Relaxed surfaces of CaBi2O6 (P-31m)

Miller indices refer to the conventional cell with roughly a = 5.5 Å, c = 5.0 Å. A slab's termination, or an adsorbate's site, needn't be the most stable one. Unless it was free, the lattice is the bulk crystal's, which may come from another functional.

A (11-21) slab (10 Bi, 5 Ca and 30 O atoms), relaxed in r2SCAN+rVV10:
45
Lattice="7.4113 0 0 1.236 7.3075 0 0 0 27.0742" pbc="T T F"
O 1.635 2.736 7.574
O 0.64 3.71 7.584
O 3.215 0.468 8
Bi 0.999 0.526 8.054
Ca 3.514 2.806 8.942
O 5.125 4.378 9.187
O 7.287 1.684 9.511
Bi 7.235 3.874 9.619
O 7.107 6.091 9.659
Bi 4.987 6.5 9.665
O 2.849 6.627 9.725
O 1.908 3.803 10.219
O 4.215 1.19 10.335
Ca 7.378 0.045 11.258
O 7.036 3.8 11.749
O 4.916 6.287 11.807
O 1.654 1.421 12.148
Bi 3.721 1.035 12.323
Bi 1.672 3.536 12.271
O 3.742 3.161 12.494
O 5.825 1.024 12.714
O 1.933 5.591 12.721
Ca 5.353 4.524 13.537
O 3.644 0.715 14.361
O 1.362 3.456 14.354
O 6.964 5.886 14.58
Bi 5.749 0.705 14.751
Bi 1.623 5.511 14.803
O 0.404 0.318 14.926
O 5.79 2.76 15.268
O 3.67 5.247 15.325
Ca 2.092 1.694 15.816
O 5.255 0.549 16.739
O 1.387 5.244 16.856
O 0.445 2.42 17.349
Bi 5.719 2.547 17.409
O 3.599 2.956 17.415
Bi 3.471 5.173 17.455
O 2.182 0.055 17.564
O 5.581 4.669 17.887
Ca 7.191 6.242 18.132
Bi 1.06 1.213 19.02
O 6.255 1.272 19.075
O 2.654 5.337 19.49
O 1.659 6.311 19.5
